Relaxed crystal structures

MnCo2As (Fm-3m), relaxed in r2SCAN:
{"group": "Fm-3m", "cell": {"a": 5.736}, "sites": [["Co", "8c", 0.25, 0.25, 0.25], ["Mn", "4a", 0, 0, 0], ["As", "4b", 0.5, 0.5, 0.5]]}

VMnCo2 (Fm-3m), relaxed in r2SCAN:
{"group": "Fm-3m", "cell": {"a": 5.748}, "sites": [["Co", "8c", 0.25, 0.25, 0.25], ["Mn", "4a", 0, 0, 0], ["V", "4b", 0.5, 0.5, 0.5]]}

MnFeCo2 (Fm-3m), relaxed in r2SCAN:
{"group": "Fm-3m", "cell": {"a": 5.687}, "sites": [["Co", "8c", 0.25, 0.25, 0.25], ["Mn", "4a", 0, 0, 0], ["Fe", "4b", 0.5, 0.5, 0.5]]}

MnCo2Ni (Fm-3m), relaxed in r2SCAN:
{"group": "Fm-3m", "cell": {"a": 5.68}, "sites": [["Co", "8c", 0.25, 0.25, 0.25], ["Mn", "4a", 0, 0, 0], ["Ni", "4b", 0.5, 0.5, 0.5]]}

MnCo3 (Fm-3m), relaxed in r2SCAN:
{"group": "Fm-3m", "cell": {"a": 5.69}, "sites": [["Co", "8c", 0.25, 0.25, 0.25], ["Mn", "4a", 0, 0, 0], ["Co", "4b", 0.5, 0.5, 0.5]]}

MnFe2Co (Fm-3m), relaxed in r2SCAN:
{"group": "Fm-3m", "cell": {"a": 5.781}, "sites": [["Fe", "8c", 0.25, 0.25, 0.25], ["Mn", "4a", 0, 0, 0], ["Co", "4b", 0.5, 0.5, 0.5]]}

Co2MnSb (Fm-3m), relaxed in PBE:
{"group": "Fm-3m", "cell": {"a": 6.018}, "sites": [["Co", "8c", 0.25, 0.25, 0.25], ["Mn", "4a", 0, 0, 0], ["Sb", "4b", 0.5, 0.5, 0.5]]}
